Relaxed crystal structures

KBaBi (F-43m), relaxed in PBE:
{"group": "F-43m", "cell": {"a": 8.411}, "sites": [["Bi", "4a", 0, 0, 0], ["Ba", "4c", 0.25, 0.25, 0.25], ["K", "4d", 0.75, 0.75, 0.75]]}

K2BaPt2 (Ibam), relaxed in PBE:
{"group": "Ibam", "cell": {"a": 8.433, "b": 12.263, "c": 7.662}, "sites": [["Ba", "4a", 0, 0, 0.25], ["K", "8j", 0.115, 0.3529, 0], ["Pt", "8j", 0.2301, 0.1026, 0]]}

Li2BaPt2 (P-3m1), relaxed in PBE:
{"group": "P-3m1", "cell": {"a": 4.304, "c": 7.362}, "sites": [["Ba", "1a", 0, 0, 0], ["Li", "2d", "1/3", "2/3", 0.6162], ["Pt", "2d", "1/3", "2/3", 0.2637]]}

Ba4PtBi2 (I-42d), relaxed in PBE:
{"group": "I-42d", "cell": {"a": 10.37, "c": 10.571}, "sites": [["Pt", "4a", 0, 0, 0], ["Bi", "8d", 0.3789, 0.25, 0.125], ["Ba", "16e", 0.069, 0.3085, 0.9465]]}

NaBaBi (F-43m), relaxed in PBE:
{"group": "F-43m", "cell": {"a": 8.067}, "sites": [["Bi", "4a", 0, 0, 0], ["Ba", "4c", 0.25, 0.25, 0.25], ["Na", "4d", 0.75, 0.75, 0.75]]}

CsBaBi (F-43m), relaxed in PBE:
{"group": "F-43m", "cell": {"a": 8.759}, "sites": [["Bi", "4a", 0, 0, 0], ["Ba", "4c", 0.25, 0.25, 0.25], ["Cs", "4d", 0.75, 0.75, 0.75]]}

K3Ba2CaBi3 (Imm2), relaxed in PBE:
{"group": "Imm2", "cell": {"a": 17.494, "b": 5.847, "c": 8.257}, "sites": [["Ca", "2a", 0, 0, 0], ["Ba", "4c", 0.3346, 0, 0.013], ["Bi", "2b", 0, 0.5, 0.2415], ["Bi", "4c", 0.16, 0, 0.7693], ["K", "2a", 0, 0, 0.4957], ["K", "4c", 0.3331, 0, 0.5145]]}

KBaBi (P63/mmc), relaxed in PBE:
{"group": "P6_3/mmc", "cell": {"a": 6.168, "c": 7.592}, "sites": [["K", "2a", 0, 0, 0], ["Ba", "2c", "1/3", "2/3", 0.25], ["Bi", "2d", "1/3", "2/3", 0.75]]}
